Relaxed structures: LaSi on amorphous HfO2

The learned potential PET-MAD made the oxide and the electrode by melting and quenching. DFT then relaxed the atoms toward forces of 0.1 eV/Å.

A periodic stack of oxide and electrode (Hf42La24O84Si24), relaxed in r2SCAN:
174
Lattice="10.5 0 0 0 10.5 0 0 0 26.9763" pbc="T T T"
Hf 8.417 5.357 0.048
O 9.705 0.166 0.141
O 3.416 3.948 0.13
Hf 2.944 1.863 0.24
O 1.414 6.031 0.248
Hf 6.553 2.655 0.535
O 8.552 3.246 0.557
Hf 5.503 10.153 0.713
O 4.29 8.564 1.038
O 4.794 1.753 1.061
O 7.185 9.028 1.149
O 1.733 8.444 1.277
Hf 5.627 6.473 1.374
O 9.708 8.095 1.422
O 9.94 5.208 1.455
Hf 10.329 3.251 1.565
O 2.48 0.434 1.68
O 3.593 6.271 1.697
Hf 0.222 9.909 1.701
O 7.62 6.008 1.928
O 1.959 2.946 1.955
Hf 0.643 6.755 2.118
O 5.46 4.606 2.317
O 10.487 1.429 2.44
Hf 3.385 4.408 2.498
O 6.928 2.296 2.574
O 5.275 10.286 2.722
Hf 8.042 8.096 2.806
Hf 3.297 9.136 2.91
O 9.06 9.984 2.997
O 5.945 7.515 3.078
O 1.407 5.091 3.346
Hf 7.263 4.326 3.421
Hf 2.035 1.482 3.492
O 9.208 3.483 3.593
O 1.889 7.642 3.61
O 1.217 9.98 3.57
O 3.744 2.769 3.789
O 9.695 7.178 3.832
Hf 5.567 1.4 4.004
Hf 9.139 1.189 4.107
O 3.511 0.279 4.282
O 7.351 5.859 4.71
O 3.965 8.21 4.727
O 7.633 8.544 4.701
O 0.724 2.275 4.834
O 6.136 3.432 4.772
O 7.316 0.822 4.946
Hf 0.508 4.287 5.037
Hf 2.811 6.352 4.96
Hf 0.578 8.678 5.138
Hf 5.876 7.466 5.196
O 9.749 0.104 5.643
Hf 4.363 3.777 5.715
O 0.829 6.582 5.708
O 2.365 4.397 5.835
O 4.629 5.931 5.857
Hf 8.879 6.596 5.861
O 4.777 1.579 5.997
O 1.879 9.665 6.192
O 9.56 4.728 6.35
Hf 3.884 10.207 6.33
O 5.702 9.279 6.402
Hf 7.927 9.634 6.454
O 9.619 8.353 6.554
O 7.24 7.393 6.877
O 4.89 3.882 7.595
La 0.557 0.506 7.91
La 6.172 2.257 8.435
La 10.393 4.426 8.76
Si 3.65 0.407 8.902
La 5.91 8.378 8.853
Si 2.567 8.74 8.977
La 3.971 5.378 9.133
Si 8.186 10.328 9.107
Si 2.342 2.511 9.386
Si 8.771 2.192 10.013
Si 7.46 5.821 10.075
La 10 7.821 10.255
Si 0.495 2.21 10.862
Si 1.534 5.802 11.012
Si 3.051 7.64 11.044
Si 5.985 4.218 11.16
La 2.595 10.472 11.663
La 6.247 1.156 11.987
La 9.361 0.079 12.165
La 2.884 3.556 12.297
La 9.218 4.406 12.408
La 5.913 7.003 12.649
Si 9.092 7.736 13.217
Si 6.026 3.93 13.532
Si 4.644 9.729 13.727
La 2.062 7.465 14.012
Si 7.646 2.47 14.564
Si 0.984 4.75 14.8
Si 10.275 9.14 14.832
La 7.385 9.899 15.197
La 8.459 5.965 15.627
La 0.042 2.082 15.716
La 4.584 1.681 15.788
La 4.118 4.676 15.847
Si 5.65 7.282 15.881
Si 4.362 9.339 16.016
Si 9.601 8.669 17.077
Si 3.526 7.406 17.188
La 0.755 5.994 17.807
La 2.038 10.01 17.808
Si 2.418 2.645 17.867
Si 6.208 5.931 17.874
Si 9.006 0.359 17.981
La 7.234 2.914 18.45
La 6.027 9.129 18.638
Si 4.329 1.558 18.964
La 3.889 4.88 19.706
O 9.946 6.468 19.826
Hf 7.892 6.141 20.108
La 10.074 9.032 20.131
O 7.717 8.217 20.254
O 1.743 10.451 20.274
Hf 1.091 1.962 20.351
O 6.942 4.285 20.409
O 5.257 9.466 20.949
O 1.414 3.93 20.963
O 9.853 1.699 21.224
Hf 3.567 0.072 21.336
Hf 0.631 5.855 21.439
O 6.61 6.494 21.729
O 9.192 5.204 21.867
O 2.405 1.787 21.978
O 4.514 3.853 21.951
O 2.737 5.91 22.106
Hf 6.835 8.796 22.051
O 8.903 9.752 22.065
Hf 6.345 4.581 22.362
O 0.357 7.599 22.413
O 2.853 9.051 22.612
Hf 2.65 3.694 22.653
Hf 8.643 1.229 22.756
O 6.783 0.304 22.945
O 7.662 3.038 22.851
O 4.244 0.62 23.411
Hf 3.451 7.238 23.44
O 5.277 8.115 23.389
O 0.834 4.663 23.532
Hf 9.195 4.34 23.654
O 7.936 8.017 23.697
Hf 9.878 8.786 23.668
O 5.014 5.616 23.869
O 0.708 10.411 23.915
O 9.806 2.42 24.085
O 7.468 5.284 24.18
Hf 2.734 10.252 24.418
O 8.756 0.098 24.674
Hf 5.838 0.693 24.716
O 2.904 3.413 24.662
Hf 6.468 7.059 24.705
O 2.803 5.992 25.11
O 2.891 8.444 25.156
O 5.633 2.702 25.354
Hf 10.419 1.108 25.46
Hf 4.612 4.478 25.545
Hf 1.339 4.66 25.606
O 9.8 5.03 25.559
O 9.933 8.346 25.561
O 6.343 9.266 25.569
O 4.215 0.326 26.023
O 1.81 0.718 25.981
O 4.929 6.605 26.339
O 7.672 7.11 26.387
Hf 8.298 9.211 26.354
O 6.955 0.877 26.703
O 0.714 2.891 26.654
O 6.414 4.657 26.856
Hf 2.953 7.312 26.858

A periodic stack of oxide and electrode (Hf42La24O84Si24), relaxed in r2SCAN:
174
Lattice="10.5 0 0 0 10.5 0 0 0 26.2945" pbc="T T T"
O 0.037 2.28 0.006
O 5.135 3.803 0.02
O 2.763 4.735 0.064
Hf 1.136 0.594 0.331
Hf 0.77 4.177 0.268
O 6.945 8.99 0.401
O 8.431 0.53 0.54
Hf 7.252 3.892 0.55
O 2.84 7.588 0.546
O 0.413 9.223 0.452
Hf 4.396 5.929 0.671
O 6.528 5.782 0.829
O 9.064 7.582 0.994
Hf 3.644 2.917 1.265
Hf 0.874 7.486 1.31
O 5.323 1.219 1.372
Hf 7.177 7.466 1.678
O 2.499 0.065 1.816
O 9.853 3.953 1.934
Hf 4.024 9.227 1.919
Hf 8.992 1.928 2.01
O 1.793 3.33 1.971
O 5.049 7.463 1.991
O 0.247 0.891 2.205
O 4.214 4.713 2.298
O 7.201 3.198 2.48
O 0.839 6.069 2.834
O 10.498 8.547 3.007
O 2.512 8.36 3.077
O 7.722 0.683 3.224
O 3.984 2.372 3.273
Hf 5.824 1.426 3.388
O 7.831 6.064 3.402
O 7.206 8.49 3.43
Hf 1.18 10.141 3.491
Hf 0.644 3.952 3.594
O 4.817 10.073 3.612
O 9.39 2.644 4.028
Hf 9.792 6.925 4.058
Hf 4.189 4.141 4.284
Hf 7.945 4.094 4.358
O 2.34 4.889 4.513
Hf 2.621 6.916 4.46
O 10.066 0.006 4.716
O 6.033 3.232 4.691
O 4.766 6.101 4.697
O 9.801 5.026 4.812
Hf 7.911 9.907 4.799
Hf 6.598 7.05 4.854
O 1.111 2.574 5.135
O 2.502 0.067 5.162
O 0.882 7.282 5.325
O 6.202 0.726 5.405
O 8.763 8.018 5.407
O 3.501 8.024 5.84
Hf 4.399 9.843 5.79
O 7.21 5.496 5.901
O 6.266 8.735 5.906
Hf 9.752 1.771 5.954
O 8.076 2.989 6.18
O 3.924 3.384 6.223
Hf 2.413 1.858 6.484
O 8.603 0.122 6.641
Hf 5.889 2.448 6.715
La 0.164 8.95 6.792
O 4.274 1.031 7.033
O 0.73 0.743 7.11
La 4.483 6.167 7.533
La 8.443 4.899 7.897
La 7.041 9.626 8.23
Si 4.185 8.866 8.8
Si 7.334 2.061 9.101
Si 5.921 3.967 9.164
La 1.088 4.415 9.258
La 0.071 0.87 9.415
Si 9.398 8.008 9.407
La 3.942 1.626 9.708
Si 3.816 4.884 10.159
La 2.086 8.106 10.746
Si 5.298 9.687 10.732
Si 9.489 6.098 10.848
La 6.153 6.813 10.774
Si 1.561 2.425 11.636
La 8.823 3.003 11.725
Si 0.846 0.251 12.438
La 8.521 9.236 12.42
La 5.16 4.161 12.943
La 1.167 5.393 12.866
Si 8.201 5.884 12.912
Si 3.748 7.148 13.207
La 4.243 0.108 13.295
Si 6.956 1.837 14.025
Si 9.64 0.882 14.468
Si 9.408 7.125 14.619
La 1.695 2.637 14.75
La 1.618 8.705 14.949
Si 3.463 5.61 15.062
La 6.288 7.224 15.143
Si 6.637 10.231 15.12
La 8.717 4.126 15.403
Si 8.83 9.31 15.72
Si 1.222 5.642 15.909
Si 4.634 9.474 16.081
Si 7.882 1.382 16.375
Si 3.079 0.658 16.631
Si 0.716 3.904 17.437
La 0.119 0.796 17.562
La 9.586 6.986 17.762
La 4.161 3.365 17.882
Si 6.515 5.941 18.008
La 3.405 7.337 18.094
La 6.503 10.079 18.374
Si 3.208 10.224 18.859
O 5.971 1.893 18.969
La 8.167 3.593 18.986
O 1.293 7.085 19.347
O 3.354 5.24 19.48
O 9.221 8.364 19.705
O 0.448 0.369 19.849
Hf 1.284 5.067 19.855
O 9.669 5.551 20.022
O 3.46 2.63 20.114
Hf 0.722 8.867 20.221
Hf 5.149 5.718 20.427
O 4.606 7.666 20.418
O 0.697 3.119 20.579
Hf 1.942 1.436 20.798
Hf 5.228 1.896 20.822
O 6.014 3.825 20.774
O 6.005 10.405 21.042
Hf 8.796 6.991 21.184
Hf 4.036 9.392 21.211
O 6.959 5.966 21.654
O 1.932 9.547 21.805
O 1.607 5.077 21.934
O 10.483 7.852 21.895
O 3.699 0.945 22.081
Hf 7.493 3.938 22.259
O 7.436 8.288 22.34
O 9.462 10.283 22.298
O 4.376 5.791 22.436
Hf 0.136 3.601 22.509
Hf 7.542 10.23 22.491
O 6.381 2.195 22.653
O 1.273 1.848 22.792
O 9.235 5.355 22.761
O 4.729 8.606 23.23
O 8.939 2.761 23.308
Hf 6.06 6.86 23.396
Hf 0.425 9.354 23.351
Hf 2.691 5.387 23.567
O 3.533 3.393 23.782
O 6.481 4.684 23.883
Hf 2.911 1.394 23.959
O 2.085 7.259 23.953
O 0.85 4.378 24.338
Hf 5.415 3.076 24.355
O 9.888 8.084 24.497
O 7.545 10.376 24.479
O 4.837 1.081 24.6
O 2.173 10.046 24.575
Hf 9.367 6.052 24.682
O 7.592 6.918 24.694
Hf 3.47 8.375 24.848
O 10.181 0.202 24.893
O 4.62 6.613 24.999
Hf 8.899 1.882 25.183
O 6.917 2.272 25.544
O 8.85 4.335 25.646
Hf 6.117 0.282 26.02
O 2.643 1.884 26.004
Hf 8.928 9.188 25.952
O 4.482 9.546 26.245
O 0.328 6.115 26.254

A periodic stack of oxide and electrode (Hf42La24O84Si24), relaxed in r2SCAN:
174
Lattice="10.5 0 0 0 10.5 0 0 0 27.3998" pbc="T T T"
Hf 5.824 2.055 0.08
Hf 3.233 9.551 0.088
Hf 3.258 4.304 0.159
Hf 8.399 9.755 0.212
Hf 5.622 7.042 0.521
O 1.958 0.756 0.606
O 9.908 8.502 0.78
O 7 0.538 0.931
O 4.493 0.546 0.979
O 1.872 5.769 1.018
O 7.155 5.641 1.24
O 9.778 5.627 1.246
O 1.892 8.394 1.327
O 6.99 8.498 1.304
O 10.083 2.942 1.4
O 4.428 3.143 1.386
O 6.985 2.971 1.495
O 4.375 8.419 1.638
O 9.409 0.184 1.95
O 4.498 5.805 1.926
Hf 0.776 4.442 2.188
Hf 2.928 1.471 2.319
Hf 5.854 9.951 2.337
Hf 8.556 1.943 2.449
Hf 5.898 4.324 2.621
Hf 2.966 7.131 2.65
Hf 0.201 9.171 2.65
Hf 8.433 6.073 2.869
O 1.535 0.178 3.059
O 7.062 0.904 3.4
O 4.2 0.206 3.455
O 7.87 4.07 3.51
O 2.233 5.249 3.588
O 6.523 6.185 3.603
O 9.062 7.836 3.557
O 1.228 7.639 3.689
O 10.083 5.165 3.826
O 9.735 2.223 4.131
O 2.212 2.523 4.059
O 5.043 3.41 4.16
O 3.916 7.757 4.318
O 6.204 9.149 4.296
O 10.11 9.956 4.605
Hf 0.875 1.037 4.917
Hf 3.314 4.095 4.985
Hf 0.903 6.146 5.203
Hf 6.975 0.347 5.293
Hf 8.904 3.739 5.32
Hf 5.729 7.009 5.271
Hf 4.091 9.687 5.266
Hf 9.104 8.415 5.533
O 2.434 0.028 5.894
O 7.683 2.148 5.893
O 4.995 5.253 5.92
O 5.239 0.772 6.033
O 7.547 7.259 6.111
O 10.302 4.754 6.288
O 2.404 5.481 6.259
Hf 5.826 3.067 6.415
O 0.056 7.494 6.387
O 3.639 3.086 6.646
O 5.033 8.41 6.642
O 8.152 9.868 6.641
O 0.429 1.665 6.736
La 9.005 1.377 8.049
La 2.682 1.482 8.02
Si 7.417 4.229 8.138
La 4.058 5.156 8.249
La 6.853 8.508 8.312
La 10.302 5.176 8.602
Si 5.824 2.471 9.004
Si 5.138 0.149 9.751
Si 7.314 5.901 9.877
Si 2.136 3.676 10.108
Si 0.099 2.604 10.199
Si 9.304 9.802 10.377
Si 2.238 5.982 10.71
La 7.751 1.718 11.501
La 9.907 7.104 11.473
La 1.726 0.757 11.833
La 4.67 3.765 11.834
Si 4.743 0.584 11.989
Si 7.684 4.893 12.01
La 6.797 8.862 11.966
La 3.802 7.828 12.623
La 0.604 4.268 12.764
Si 9.613 9.772 12.822
Si 6.119 6.085 13.433
Si 7.991 0.345 14.186
Si 2.561 2.585 14.413
La 5.059 0.724 14.834
La 8.113 3.943 14.994
La 0.25 0.613 15.407
La 0.811 6.967 15.42
La 4.077 5.185 15.642
La 7.294 8.035 15.626
Si 3.608 8.512 15.625
Si 0.927 3.7 15.894
Si 5.852 3.017 16.861
Si 6.758 5.331 17.198
Si 9.784 8.83 17.238
Si 5.075 9.272 17.449
La 3.174 1.605 17.592
Si 1.803 5.037 17.715
Si 7.808 3.391 18.15
Si 0.495 0.066 18.327
Si 5.88 7.129 18.477
La 2.451 8.037 18.567
La 7.66 0.296 18.786
La 9.234 6.366 18.904
La 0.068 2.963 19.036
La 4.701 4.257 19.446
O 0.385 7.827 20.537
O 4.378 1.98 20.837
O 2.868 9.504 20.881
Hf 0.829 9.934 20.855
Hf 6.322 6.699 21.002
O 6.347 8.883 21.139
O 9.242 3.581 21.159
O 7.429 1.294 21.319
O 3.078 4.378 21.336
O 8.389 6.385 21.316
O 0.806 1.549 21.366
O 9.334 10.18 21.385
O 6.303 4.363 21.467
O 4.411 7.155 21.777
Hf 2.676 2.413 21.87
Hf 4.452 9.245 22.041
Hf 9.373 1.773 22.056
Hf 5.837 2.338 22.176
Hf 10.274 7.318 22.363
Hf 7.587 9.84 22.485
Hf 8.105 4.6 22.562
Hf 3.174 5.813 22.632
O 5.65 0.281 23
O 1.242 6.057 22.985
O 0.904 8.943 22.965
O 2.632 0.801 23.197
O 8.856 8.394 23.302
O 4.242 2.699 23.367
O 1.774 3.397 23.619
O 8.449 0.796 23.72
O 9.425 3.156 23.652
O 6.792 5.883 23.718
O 6.862 3.273 23.848
O 9.38 5.813 23.753
O 6.408 8.545 23.783
O 3.759 8.912 23.881
O 4.059 5.277 24.207
Hf 1.989 9.799 24.402
Hf 0.452 4.618 24.535
Hf 7.874 7.344 24.722
Hf 2.991 2.165 24.896
Hf 5.7 4.769 25.14
Hf 5.555 9.8 25.106
Hf 8.238 2.202 25.174
O 1.193 1.024 25.36
O 3.68 0.259 25.71
O 6.445 1.076 25.746
O 1.282 5.866 25.802
O 7.53 9.024 25.957
O 4.463 3.086 26.139
O 9.707 3.716 26.095
O 6.858 6.22 26.216
O 9.333 6.745 26.249
O 1.765 8.693 26.181
O 1.912 3.32 26.33
O 7.096 3.588 26.42
O 4.854 8.56 26.592
O 9.212 1.04 26.667
O 4.56 5.638 26.791
Hf 0.571 1.956 27.128
Hf 8.466 5.114 27.093
Hf 0.737 7.181 27.179
